Relaxed structures from a DFT study of an interstitial O2 molecule in amorphous In-Ga oxide (In:Ga = 1:2)

They can include metastable forms and reference structures, such as a clean host or a free molecule. Learned potentials proposed many of the starting structures, and made any amorphous part.

A periodic cell (Ga48In24O110, net moment 2 μB), relaxed in r2SCAN:
182
Lattice="13.1035 0 0 0 13.1035 0 0 0 13.1035" pbc="T T T"
O 5.402 1.243 0.075
O 3.124 10.001 0.064
In 9.344 10.274 0.169
O 5.559 11.809 0.243
Ga 4.526 6.128 0.287
O 0.721 8.255 0.477
O 6.471 6.498 0.825
O 8.628 8.388 0.814
O 0.56 11.179 0.858
O 5.975 9.383 1.003
Ga 3.276 1.349 1.066
O 6.021 3.536 1.141
O 10.795 0.719 1.153
O 8.606 2.841 1.241
O 3.648 7.738 1.223
In 7.798 4.864 1.312
O 9.741 5.941 1.332
O 5.006 11.793 1.317
In 6.9 1.641 1.534
Ga 11.695 5.329 1.47
Ga 4.208 9.49 1.544
O 11.054 9.907 1.547
Ga 0.406 3.115 1.61
O 11.586 3.414 1.706
Ga 6.975 8.035 1.711
O 9.072 11.646 1.679
Ga 10.181 2.299 2.012
O 4.262 5.348 1.991
O 1.681 1.892 2.068
O 0.426 4.829 2.287
O 12.005 6.976 2.328
Ga 0.546 7.858 2.303
In 10.137 7.925 2.265
In 11.037 11.954 2.345
O 4.154 0.986 2.604
O 6.921 12.991 2.592
Ga 5.263 3.918 2.836
In 1.293 11.109 2.84
O 3.237 10.136 2.941
Ga 3.611 6.766 3.004
Ga 8.154 11.854 3.248
O 1.79 6.892 3.265
O 7.769 7.749 3.322
O 0.241 9.367 3.32
O 6.935 4.929 3.402
O 12.699 12.414 3.376
O 4.92 8.149 3.478
Ga 2.775 1.613 3.74
O 6.46 2.422 3.672
O 9.638 2.26 3.776
O 3.734 3.319 3.764
O 2.108 12.713 3.897
Ga 0.606 5.509 4.038
In 5.613 0.468 4.111
O 10.138 8.695 4.206
O 7.527 10.422 4.217
O 9.766 12.293 4.19
In 6.278 6.668 4.498
Ga 4.299 9.615 4.508
O 4.323 5.967 4.642
In 8.044 3.476 4.734
O 4.94 11.453 4.714
Ga 8.389 8.856 4.847
Ga 0.382 0.128 4.852
O 1.296 1.823 4.861
O 12.448 4.114 4.902
In 12.081 8.944 4.927
O 12.799 6.85 5.042
O 9.741 5.16 5.163
Ga 3.624 4.396 5.253
O 1.806 4.718 5.324
O 3.98 0.962 5.356
In 10.146 1.035 5.357
O 7.139 12.872 5.442
O 2.845 9.855 5.681
O 11.657 10.88 5.727
In 3.068 12.045 5.657
Ga 0.72 3.264 5.784
Ga 6.492 11.067 5.758
Ga 9.925 11.312 5.847
O 7.661 7.453 5.919
O 5.692 9.279 5.906
O 12.125 0.937 5.954
Ga 11.33 4.891 6.126
O 1.024 12.205 6.276
O 8.666 2.155 6.405
O 7.286 4.79 6.365
Ga 8.708 5.995 6.422
O 8.839 9.966 6.437
O 4.637 3.667 6.571
Ga 0.348 7.129 6.779
Ga 4.549 1.848 6.859
O 12.827 8.834 6.887
O 9.504 12.731 6.932
Ga 7.678 0.408 7.144
O 2.138 7.455 7.194
O 5.133 6.529 7.297
Ga 5.831 8.296 7.45
Ga 2.667 9.258 7.38
In 12.929 10.928 7.415
O 10.694 3.863 7.542
O 12.552 5.69 7.46
O 0.484 2.85 7.556
O 6.782 11.392 7.639
O 3.664 12.023 7.618
O 6.022 1.172 7.704
Ga 12.694 1.261 7.73
Ga 6.202 5.019 7.839
Ga 3.384 6.333 7.936
O 9.714 6.307 7.882
O 3.192 1.673 8.131
Ga 9.547 2.507 8.148
O 2.539 4.732 8.077
Ga 8.327 10.214 8.26
O 4.238 8.972 8.359
O 11.077 1.42 8.549
O 1.521 10.163 8.521
O 7.192 8.761 8.572
Ga 2.609 0.024 8.723
O 0.678 0.056 8.754
O 8.381 1.149 8.834
In 0.553 4.539 8.876
In 5.132 11.395 9.024
O 5.657 3.798 9.052
Ga 10.477 4.955 9.116
O 9.813 9.17 9.119
O 11.697 11.348 9.071
O 7.129 6.014 9.183
In 3.636 3.357 9.27
In 8.731 7.423 9.379
O 8.737 11.504 9.54
In 10.263 12.931 9.523
O 9.146 3.696 9.625
In 6.543 1.907 9.679
O 3.681 6.613 9.736
O 12.012 4.122 10.089
O 0.72 6.344 10.136
O 3.473 12.263 10.122
Ga 11.038 9.998 10.162
Ga 4.167 8.42 10.272
Ga 1.165 9.798 10.259
O 6.212 12.861 10.427
O 10.317 6.304 10.452
O 2.117 4.048 10.615
O 5.217 9.965 10.559
Ga 0.402 0.005 10.654
O 12.628 9.032 10.736
O 4.605 2.162 10.757
O 1.733 1.223 10.877
Ga 2.362 5.926 10.859
O 2.422 8.684 10.992
Ga 7.82 12.184 11
In 6.547 5.934 11.149
O 11.811 0.365 11.153
In 12.175 6.889 11.26
O 1.007 11.391 11.253
O 7.979 7.659 11.411
O 9.152 0.253 11.473
O 7.123 2.756 11.533
Ga 8.789 3.48 11.451
In 4.403 0.24 11.579
O 5.147 7.555 11.713
Ga 1.903 2.703 11.893
Ga 11.97 3.719 11.891
O 10.834 10.708 11.872
In 6.482 9.149 11.996
O 10.394 2.755 12.119
O 5.05 4.857 12.054
O 7.712 10.777 12.138
O 8.366 5.151 12.253
Ga 10.586 0.884 12.424
Ga 5.267 3.032 12.434
Ga 9.345 6.87 12.54
O 2.715 6.338 12.561
O 10.898 7.915 12.597
O 12.039 5.343 12.74
O 0.305 2.925 12.804
Ga 2.447 8.187 12.874
Ga 2.006 11.441 12.854
In 12.353 9.693 13.002
O 3.305 2.825 13.059
O 2.933 12.976 13.092

A periodic cell (Ga48In24O110, net moment 2 μB), relaxed in HSE06:
182
Lattice="13.1035 0 0 0 13.1035 0 0 0 13.1035" pbc="T T T"
O 5.455 1.251 0.064
O 3.138 9.99 0.064
In 9.34 10.294 0.161
Ga 4.52 6.121 0.292
O 5.626 11.824 0.323
O 0.728 8.27 0.482
O 6.486 6.495 0.817
O 8.653 8.407 0.813
O 0.587 11.17 0.851
O 5.966 9.366 0.975
O 10.768 0.716 1.145
Ga 3.246 1.338 1.082
O 6.033 3.545 1.154
O 3.644 7.724 1.213
O 8.601 2.849 1.257
In 7.805 4.868 1.319
O 9.736 5.955 1.343
O 5.044 11.785 1.358
Ga 11.686 5.33 1.464
O 11.059 9.931 1.534
In 6.9 1.658 1.552
Ga 0.397 3.121 1.604
Ga 4.207 9.463 1.551
O 11.581 3.413 1.701
Ga 6.994 8.041 1.675
O 9.064 11.627 1.694
Ga 10.177 2.303 2.012
O 4.273 5.354 1.995
O 1.668 1.896 2.072
In 10.16 7.945 2.244
O 0.405 4.825 2.291
O 12.006 6.982 2.307
Ga 0.547 7.856 2.302
In 11.023 11.964 2.347
O 4.139 0.976 2.611
O 6.94 13.027 2.624
Ga 5.274 3.929 2.843
In 1.287 11.102 2.836
O 3.231 10.139 2.931
Ga 3.606 6.761 3.003
O 1.787 6.879 3.249
O 7.734 7.788 3.306
O 0.241 9.362 3.322
Ga 8.151 11.861 3.258
O 6.945 4.941 3.41
O 12.688 12.404 3.371
O 4.883 8.158 3.469
O 6.461 2.434 3.689
Ga 2.779 1.613 3.752
O 9.643 2.269 3.779
O 3.743 3.316 3.754
O 2.091 12.69 3.914
Ga 0.604 5.503 4.035
In 5.606 0.476 4.12
O 10.135 8.686 4.184
O 7.535 10.444 4.247
O 9.763 12.305 4.187
In 6.274 6.703 4.464
Ga 4.278 9.62 4.508
O 4.341 5.963 4.631
In 8.045 3.49 4.739
O 4.922 11.451 4.732
Ga 0.377 0.114 4.85
Ga 8.391 8.86 4.841
O 1.297 1.81 4.862
O 12.456 4.112 4.91
In 12.069 8.945 4.912
O 12.805 6.853 5.021
Ga 3.629 4.396 5.237
O 9.742 5.138 5.179
In 10.16 1.044 5.343
O 1.81 4.705 5.305
O 3.975 0.955 5.36
O 7.102 12.874 5.471
O 2.839 9.862 5.692
O 11.63 10.864 5.731
In 3.052 12.044 5.674
Ga 0.727 3.257 5.779
Ga 6.467 11.062 5.772
Ga 9.906 11.322 5.849
O 12.126 0.943 5.948
O 7.677 7.432 5.875
O 5.681 9.246 5.881
Ga 11.331 4.872 6.129
O 1 12.196 6.284
O 8.683 2.166 6.394
O 7.305 4.771 6.405
Ga 8.707 5.99 6.42
O 8.849 9.959 6.443
O 4.605 3.655 6.559
Ga 0.346 7.125 6.753
Ga 4.542 1.85 6.862
O 12.824 8.827 6.856
O 9.491 12.758 6.9
Ga 7.699 0.503 7.103
O 2.131 7.442 7.183
O 5.136 6.523 7.326
O 12.555 5.692 7.445
Ga 5.803 8.307 7.449
Ga 2.647 9.244 7.379
In 12.913 10.904 7.401
O 0.478 2.853 7.548
O 10.707 3.861 7.553
O 6.722 11.294 7.646
O 3.637 12.029 7.634
O 6.023 1.179 7.699
Ga 12.698 1.26 7.726
Ga 6.226 5.038 7.873
Ga 3.381 6.335 7.944
O 9.701 6.301 7.888
O 3.2 1.679 8.148
O 2.528 4.74 8.099
Ga 9.568 2.511 8.164
Ga 8.3 10.192 8.255
O 4.212 8.947 8.353
O 11.079 1.397 8.544
O 7.198 8.71 8.547
O 1.492 10.136 8.516
Ga 2.608 0.039 8.742
O 0.684 0.08 8.769
O 8.376 1.18 8.82
In 0.547 4.546 8.865
O 5.644 3.781 9.022
In 5.121 11.42 9.03
Ga 10.483 4.965 9.115
O 11.688 11.329 9.057
O 7.142 5.986 9.239
O 9.783 9.168 9.154
In 3.637 3.364 9.268
In 8.727 7.409 9.389
O 8.722 11.522 9.495
In 10.27 12.915 9.518
O 9.173 3.701 9.631
In 6.54 1.916 9.672
O 3.66 6.617 9.741
O 12.022 4.122 10.085
O 3.495 12.299 10.133
O 0.708 6.328 10.155
Ga 11.039 9.984 10.162
Ga 4.159 8.416 10.267
Ga 1.159 9.797 10.261
O 10.33 6.312 10.444
O 6.214 12.871 10.427
O 5.218 9.958 10.528
O 2.13 4.043 10.619
Ga 0.406 0.005 10.665
O 12.628 9.031 10.74
O 4.615 2.177 10.76
O 1.73 1.215 10.913
Ga 2.354 5.918 10.858
O 2.421 8.693 10.993
Ga 7.823 12.181 10.971
O 11.813 0.347 11.157
In 6.563 5.952 11.197
In 12.171 6.886 11.265
O 1.028 11.393 11.25
O 9.169 0.23 11.45
Ga 8.797 3.496 11.445
O 7.984 7.664 11.427
O 7.132 2.779 11.508
In 4.42 0.271 11.589
O 5.157 7.564 11.697
Ga 1.912 2.708 11.898
Ga 11.971 3.721 11.885
O 10.835 10.684 11.874
In 6.473 9.163 11.971
O 10.397 2.753 12.112
O 5.067 4.859 12.072
O 7.724 10.769 12.106
O 8.386 5.157 12.265
Ga 10.583 0.885 12.411
Ga 5.287 3.031 12.438
O 2.72 6.341 12.552
Ga 9.352 6.879 12.55
O 10.912 7.903 12.605
O 12.023 5.34 12.736
O 0.313 2.946 12.802
Ga 2.031 11.432 12.849
Ga 2.447 8.187 12.869
In 12.357 9.696 13.007
O 3.315 2.793 13.061
O 2.975 12.958 13.1

A periodic cell (Ga48In24O110, charge -1, net moment 1 μB), relaxed in r2SCAN:
182
Lattice="13.1035 0 0 0 13.1035 0 0 0 13.1035" pbc="T T T"
O 5.356 1.267 0.142
O 2.966 10.052 0.083
In 9.348 10.23 0.189
Ga 4.537 6.193 0.284
O 0.701 8.239 0.489
O 6.498 6.486 0.823
O 8.653 8.342 0.842
O 0.486 11.222 0.871
O 6.046 9.382 1.041
O 4.811 11.666 1.004
O 10.799 0.714 1.146
Ga 3.329 1.348 1.056
O 6.02 3.55 1.15
O 8.598 2.818 1.248
O 3.722 7.865 1.219
In 7.807 4.844 1.318
O 9.752 5.908 1.369
Ga 11.7 5.315 1.478
Ga 4.256 9.741 1.463
In 6.878 1.631 1.562
Ga 0.423 3.108 1.606
O 11.045 9.871 1.575
O 11.598 3.4 1.713
Ga 6.976 8.012 1.738
O 9.088 11.641 1.668
Ga 10.184 2.291 2.01
O 4.269 5.41 1.984
O 1.7 1.902 2.077
O 0.434 4.824 2.288
O 12.005 6.961 2.346
Ga 0.539 7.858 2.312
In 10.121 7.881 2.327
In 11.054 11.938 2.328
O 4.147 0.977 2.621
O 6.893 12.946 2.57
Ga 5.246 3.958 2.821
In 1.308 11.104 2.835
Ga 3.641 6.853 2.977
O 3.239 10.119 2.952
O 1.809 6.903 3.247
Ga 8.15 11.837 3.225
O 7.811 7.721 3.335
O 0.242 9.371 3.325
O 6.926 4.922 3.418
O 12.698 12.402 3.381
O 4.981 8.146 3.526
Ga 2.774 1.619 3.733
O 6.463 2.4 3.673
O 3.734 3.336 3.747
O 9.641 2.259 3.776
O 2.11 12.712 3.896
Ga 0.631 5.514 4.031
In 5.603 0.439 4.101
O 7.539 10.41 4.216
O 9.765 12.28 4.181
O 10.151 8.679 4.252
In 6.277 6.659 4.523
Ga 4.31 9.615 4.501
O 4.316 5.979 4.633
In 8.025 3.458 4.74
O 4.943 11.451 4.727
Ga 0.387 0.123 4.844
O 1.305 1.819 4.873
O 12.458 4.117 4.9
Ga 8.392 8.847 4.864
In 12.1 8.954 4.943
O 12.822 6.851 5.041
Ga 3.635 4.407 5.241
O 9.754 5.171 5.163
In 10.139 1.024 5.35
O 1.814 4.72 5.326
O 3.983 0.964 5.359
O 7.144 12.867 5.438
O 2.859 9.848 5.689
In 3.068 12.045 5.667
Ga 0.729 3.268 5.784
O 11.653 10.873 5.755
Ga 6.505 11.062 5.76
Ga 9.921 11.309 5.842
O 12.125 0.935 5.94
O 7.662 7.445 5.931
O 5.706 9.291 5.926
Ga 11.338 4.887 6.123
O 1.019 12.168 6.241
O 8.666 2.152 6.398
O 7.304 4.777 6.39
Ga 8.718 5.99 6.429
O 8.836 9.966 6.444
O 4.662 3.672 6.542
Ga 0.354 7.116 6.785
Ga 4.555 1.861 6.856
O 12.857 8.832 6.894
O 9.505 12.728 6.927
Ga 7.668 0.384 7.153
O 2.142 7.425 7.199
O 5.146 6.514 7.31
Ga 2.652 9.233 7.376
In 12.942 10.938 7.436
O 10.688 3.867 7.537
O 12.559 5.68 7.469
Ga 5.83 8.293 7.459
O 0.479 2.857 7.553
O 6.799 11.409 7.641
O 3.644 12.055 7.634
O 6.015 1.16 7.709
Ga 12.693 1.266 7.712
Ga 6.215 5.012 7.865
O 9.711 6.312 7.891
Ga 3.397 6.322 7.961
O 3.191 1.704 8.121
Ga 9.539 2.51 8.139
O 2.559 4.714 8.095
O 4.217 8.918 8.342
Ga 8.337 10.204 8.269
O 11.077 1.426 8.532
O 1.527 10.147 8.532
O 7.209 8.748 8.561
O 0.663 0.02 8.697
Ga 2.615 0.076 8.767
O 8.382 1.152 8.826
In 0.578 4.533 8.896
O 5.653 3.767 9.046
In 5.131 11.446 9.011
Ga 10.488 4.954 9.114
O 9.824 9.162 9.134
O 11.698 11.348 9.086
O 7.127 6.002 9.221
In 3.639 3.339 9.323
In 8.731 7.419 9.406
O 8.761 11.502 9.531
In 10.264 12.941 9.51
O 9.153 3.694 9.625
In 6.539 1.893 9.695
O 3.689 6.599 9.764
O 12.024 4.112 10.089
O 3.493 12.311 10.141
O 0.732 6.339 10.159
Ga 11.041 10 10.181
Ga 4.164 8.417 10.263
Ga 1.175 9.803 10.278
O 10.333 6.297 10.44
O 6.261 12.862 10.39
O 5.239 9.946 10.471
Ga 0.373 0.017 10.6
O 1.636 1.324 10.701
O 2.133 4.062 10.653
O 4.607 2.113 10.795
O 12.636 9.034 10.751
Ga 2.37 5.933 10.905
O 2.432 8.687 11.004
Ga 7.848 12.177 10.997
O 11.795 0.372 11.139
In 6.557 5.982 11.197
O 0.981 11.424 11.226
In 12.175 6.881 11.268
O 7.968 7.691 11.434
O 9.152 0.275 11.459
O 7.123 2.754 11.548
Ga 8.786 3.488 11.451
In 4.511 0.131 11.671
O 5.139 7.596 11.742
Ga 1.916 2.656 11.889
Ga 11.985 3.708 11.892
O 10.837 10.702 11.895
In 6.412 9.251 12.04
O 10.395 2.763 12.125
O 5.05 4.88 12.061
O 7.772 10.765 12.115
O 8.382 5.161 12.265
Ga 10.582 0.889 12.42
Ga 5.238 3.043 12.443
O 2.718 6.375 12.604
Ga 9.318 6.901 12.579
O 10.895 7.904 12.592
O 12.058 5.33 12.748
O 0.312 2.894 12.802
Ga 2.448 8.226 12.918
Ga 1.925 11.533 12.854
O 5.232 11.51 12.862
O 2.76 0.026 12.989
In 12.344 9.676 13.022
O 3.291 2.86 13.071

A periodic cell (Ga48In24O110, charge -1, net moment 1 μB), relaxed in HSE06:
182
Lattice="13.1035 0 0 0 13.1035 0 0 0 13.1035" pbc="T T T"
O 3.021 10.038 0.057
O 5.386 1.288 0.157
In 9.354 10.189 0.193
Ga 4.529 6.176 0.307
O 0.719 8.26 0.47
O 6.5 6.455 0.795
O 8.708 8.259 0.785
O 0.544 11.207 0.855
O 6.056 9.36 1.01
O 4.862 11.644 0.986
O 10.75 0.671 1.143
Ga 3.341 1.343 1.068
O 8.605 2.803 1.237
O 6.052 3.572 1.164
O 3.725 7.852 1.213
In 7.862 4.856 1.35
Ga 4.269 9.71 1.469
O 11.065 9.888 1.549
In 6.886 1.654 1.585
Ga 0.426 3.085 1.615
Ga 11.669 5.259 1.553
Ga 7.023 7.99 1.646
O 11.622 3.317 1.713
O 9.786 5.744 1.689
O 9.065 11.568 1.684
Ga 10.177 2.265 2.013
O 4.274 5.412 2
O 1.715 1.897 2.08
O 0.395 4.788 2.324
O 12.03 6.967 2.317
In 10.116 7.784 2.309
Ga 0.541 7.86 2.291
In 11.027 11.917 2.335
O 4.14 0.956 2.637
O 6.908 12.979 2.594
Ga 5.27 3.972 2.831
In 1.304 11.109 2.829
O 3.244 10.148 2.931
Ga 3.629 6.851 2.985
O 1.801 6.886 3.219
Ga 8.135 11.833 3.223
O 7.769 7.767 3.289
O 0.261 9.369 3.319
O 6.928 4.937 3.439
O 12.681 12.399 3.367
O 4.925 8.164 3.53
Ga 2.778 1.618 3.742
O 6.475 2.414 3.686
O 3.758 3.328 3.742
O 9.632 2.26 3.778
O 2.088 12.696 3.917
Ga 0.632 5.513 4.037
In 5.599 0.453 4.111
O 10.144 8.655 4.203
O 7.537 10.43 4.246
O 9.75 12.293 4.17
In 6.268 6.71 4.469
Ga 4.283 9.638 4.499
O 4.333 5.979 4.627
O 4.922 11.462 4.748
Ga 0.374 0.114 4.838
In 8.032 3.475 4.75
Ga 8.397 8.852 4.839
O 1.302 1.812 4.872
O 12.463 4.115 4.935
In 12.083 8.95 4.899
O 12.827 6.854 5.022
Ga 3.647 4.408 5.225
O 9.758 5.136 5.207
In 10.145 1.032 5.337
O 1.824 4.706 5.311
O 3.981 0.966 5.369
O 7.112 12.882 5.462
O 2.843 9.868 5.693
O 11.624 10.857 5.732
In 3.047 12.058 5.687
Ga 0.741 3.262 5.788
Ga 6.48 11.069 5.768
Ga 9.901 11.321 5.83
O 12.118 0.943 5.938
O 7.685 7.421 5.87
O 5.688 9.277 5.9
Ga 11.34 4.859 6.157
O 0.987 12.175 6.256
O 8.687 2.164 6.4
O 7.324 4.751 6.441
Ga 8.71 5.979 6.432
O 8.848 9.961 6.436
O 4.637 3.671 6.543
Ga 0.339 7.12 6.759
O 12.838 8.831 6.846
Ga 4.552 1.868 6.865
O 9.492 12.751 6.897
Ga 7.686 0.476 7.12
O 2.12 7.417 7.189
O 5.134 6.509 7.325
Ga 5.775 8.305 7.441
Ga 2.618 9.226 7.364
In 12.914 10.912 7.404
O 12.553 5.696 7.473
O 0.464 2.866 7.558
O 10.697 3.878 7.591
O 6.756 11.358 7.638
O 3.615 12.069 7.649
O 6.013 1.165 7.718
Ga 12.695 1.264 7.711
Ga 6.21 5.021 7.882
O 9.689 6.304 7.915
Ga 3.382 6.33 7.966
O 3.195 1.717 8.137
O 2.54 4.727 8.127
Ga 9.559 2.52 8.171
Ga 8.307 10.214 8.244
O 4.172 8.881 8.323
O 11.081 1.409 8.541
O 7.189 8.736 8.499
O 1.486 10.125 8.515
O 0.669 0.05 8.72
Ga 2.61 0.1 8.786
O 8.376 1.193 8.821
In 0.56 4.548 8.895
O 5.638 3.754 9.028
In 5.134 11.511 9.007
O 9.783 9.17 9.139
O 11.69 11.322 9.064
Ga 10.466 4.984 9.154
In 3.639 3.345 9.328
O 7.109 5.986 9.26
In 8.669 7.441 9.341
O 8.748 11.528 9.485
In 10.283 12.922 9.512
In 6.544 1.913 9.703
O 9.172 3.711 9.666
O 3.679 6.603 9.765
O 12.016 4.191 10.128
O 3.526 12.366 10.148
O 0.735 6.326 10.195
Ga 4.148 8.427 10.242
Ga 11.04 9.972 10.164
Ga 1.16 9.799 10.267
O 5.225 9.966 10.409
O 6.28 12.88 10.406
O 10.304 6.366 10.485
Ga 0.386 0.016 10.618
O 1.642 1.317 10.742
O 2.148 4.056 10.661
O 12.632 9.021 10.743
O 4.629 2.133 10.808
Ga 2.386 5.92 10.906
O 2.427 8.698 10.991
Ga 7.866 12.167 10.981
O 11.803 0.338 11.153
In 6.544 6.027 11.233
O 1.012 11.421 11.22
In 12.212 6.855 11.32
O 9.172 0.257 11.434
O 7.933 7.732 11.362
O 7.132 2.8 11.545
Ga 8.8 3.51 11.485
In 4.54 0.163 11.685
O 5.141 7.64 11.714
Ga 1.932 2.665 11.902
Ga 11.981 3.713 11.924
O 10.828 10.652 11.883
In 6.357 9.325 12.009
O 10.405 2.745 12.121
O 5.059 4.895 12.071
O 7.808 10.74 12.083
O 8.453 5.208 12.304
Ga 9.361 6.938 12.31
Ga 10.581 0.873 12.418
Ga 5.262 3.058 12.457
O 2.731 6.379 12.597
O 10.927 7.871 12.615
O 0.331 2.924 12.805
O 11.99 5.315 12.799
Ga 1.976 11.516 12.839
Ga 2.466 8.23 12.902
O 5.27 11.526 12.861
O 2.809 0.008 13.001
In 12.361 9.696 13.02
O 3.309 2.848 13.081

A periodic cell (Ga48In24O110, charge -2), relaxed in r2SCAN:
182
Lattice="13.1035 0 0 0 13.1035 0 0 0 13.1035" pbc="T T T"
O 3.167 2.961 0.017
O 5.085 1.352 0.123
O 3.287 10.022 0.067
In 9.252 10.212 0.061
Ga 4.49 6.081 0.419
O 0.799 8.263 0.47
In 7.039 1.356 0.842
O 6.468 6.502 0.79
O 0.625 11.123 0.843
Ga 3.308 1.351 1.036
O 8.649 8.479 0.994
O 10.794 0.676 1.161
O 8.62 2.737 1.157
O 6.054 3.417 1.198
O 5.958 9.495 1.237
In 7.788 4.768 1.33
O 9.781 5.887 1.3
O 3.647 7.719 1.273
Ga 11.705 5.262 1.5
O 11.098 9.933 1.521
Ga 0.399 3.049 1.597
O 9.038 11.584 1.601
O 11.577 3.351 1.712
Ga 7.003 8.046 1.68
Ga 4.187 9.457 1.7
Ga 10.149 2.252 2.023
O 1.653 1.824 2.052
O 4.335 5.322 2.105
In 10.271 7.958 2.144
O 0.418 4.756 2.306
O 12.068 6.919 2.34
Ga 0.589 7.837 2.289
In 10.982 11.919 2.319
O 7.044 0.153 2.574
O 4.094 0.914 2.618
Ga 5.316 3.771 2.901
In 1.227 11.101 2.854
O 3.159 10.164 2.989
Ga 3.603 6.715 3.105
Ga 8.095 11.902 3.132
O 1.78 6.835 3.276
O 0.225 9.32 3.325
O 7.034 4.927 3.405
O 7.59 7.758 3.382
O 12.64 12.393 3.369
O 4.796 8.144 3.557
Ga 2.725 1.573 3.719
O 3.639 3.299 3.718
O 9.627 2.323 3.789
O 2.038 12.705 3.894
In 5.64 0.585 4.033
Ga 0.576 5.471 4.046
O 6.275 2.595 4.108
O 10.104 8.643 4.138
O 9.726 12.31 4.124
O 7.547 10.479 4.176
In 6.269 6.609 4.544
Ga 4.271 9.625 4.565
O 4.319 5.923 4.728
O 4.918 11.449 4.678
Ga 0.327 0.111 4.848
In 8.021 3.515 4.834
Ga 8.351 8.848 4.788
O 1.247 1.803 4.855
O 12.414 4.098 4.938
In 12.026 8.901 4.915
O 12.793 6.824 5.053
Ga 3.6 4.319 5.248
O 3.954 0.93 5.325
In 10.095 1.037 5.331
O 1.781 4.697 5.333
O 9.771 5.254 5.266
O 7.107 12.922 5.404
In 3.049 12.058 5.62
O 2.808 9.863 5.699
O 11.607 10.844 5.698
Ga 6.49 11.11 5.685
Ga 0.702 3.242 5.792
Ga 9.874 11.309 5.772
O 5.705 9.312 5.903
O 12.081 0.926 5.959
O 7.655 7.468 5.956
Ga 11.342 4.896 6.19
O 0.981 12.166 6.244
O 8.689 2.19 6.419
O 8.83 9.947 6.401
O 7.333 4.825 6.524
Ga 8.731 6.059 6.53
O 4.535 3.623 6.616
Ga 4.546 1.811 6.813
Ga 0.367 7.121 6.774
O 12.805 8.815 6.867
O 9.472 12.725 6.872
Ga 7.633 0.34 7.164
O 2.145 7.445 7.196
O 5.202 6.515 7.337
Ga 5.878 8.303 7.425
Ga 2.661 9.258 7.39
In 12.898 10.906 7.391
O 12.566 5.703 7.495
O 0.455 2.849 7.567
O 10.672 3.899 7.614
O 6.807 11.441 7.56
O 3.583 12.019 7.594
O 5.965 1.101 7.718
Ga 12.661 1.255 7.733
Ga 6.314 5.11 8.045
Ga 3.44 6.373 7.959
O 3.156 1.686 8.077
O 2.552 4.786 8.111
O 9.649 6.318 8.068
Ga 9.523 2.514 8.157
Ga 8.344 10.229 8.246
O 4.226 8.857 8.3
O 1.49 10.129 8.518
O 11.053 1.417 8.563
O 7.204 8.79 8.571
O 0.642 0.021 8.718
Ga 2.568 0.074 8.713
O 8.356 1.167 8.81
In 0.578 4.542 8.899
In 5.145 11.575 8.924
O 5.713 3.741 9.046
O 9.834 9.165 9.103
O 11.702 11.335 9.065
In 3.671 3.347 9.208
Ga 10.448 4.942 9.216
O 7.072 6.093 9.431
In 8.692 7.492 9.541
O 8.711 11.56 9.474
In 10.25 12.92 9.535
In 6.53 1.873 9.712
O 9.115 3.668 9.689
O 3.751 6.619 9.776
O 12.031 4.103 10.097
O 3.459 12.373 10.091
O 0.783 6.337 10.183
Ga 4.209 8.459 10.227
Ga 11.042 9.992 10.156
Ga 1.177 9.785 10.263
O 6.245 12.875 10.273
O 5.058 10.116 10.399
O 2.156 4.046 10.602
O 10.407 6.263 10.607
Ga 0.426 13.076 10.638
O 1.647 1.303 10.741
O 12.64 9.017 10.741
O 4.571 2.187 10.789
Ga 2.443 5.899 10.874
O 2.449 8.696 11
Ga 7.785 12.135 11.077
O 11.847 0.304 11.165
O 1.046 11.371 11.259
In 12.297 6.892 11.354
O 9.219 0.178 11.458
Ga 8.753 3.356 11.508
In 6.596 6.223 11.469
In 4.505 0.129 11.617
O 8.215 7.564 11.587
O 7.165 2.467 11.704
O 7.842 10.367 11.688
O 5.171 7.853 11.77
Ga 1.887 2.682 11.859
Ga 11.97 3.672 11.887
O 10.841 10.665 11.871
O 10.42 2.685 12.096
O 5.076 4.931 12.116
In 5.94 9.82 12.238
O 8.371 4.996 12.316
Ga 10.628 0.827 12.426
Ga 5.058 3.103 12.48
Ga 9.564 6.61 12.461
O 2.76 6.337 12.583
O 11.007 7.854 12.747
O 0.286 2.868 12.792
O 12.051 5.287 12.764
Ga 2.54 8.201 12.863
Ga 2.074 11.424 12.861
O 5.692 11.906 12.886
O 7.018 12.562 12.852
In 12.38 9.698 12.995
O 2.834 13.037 13.02
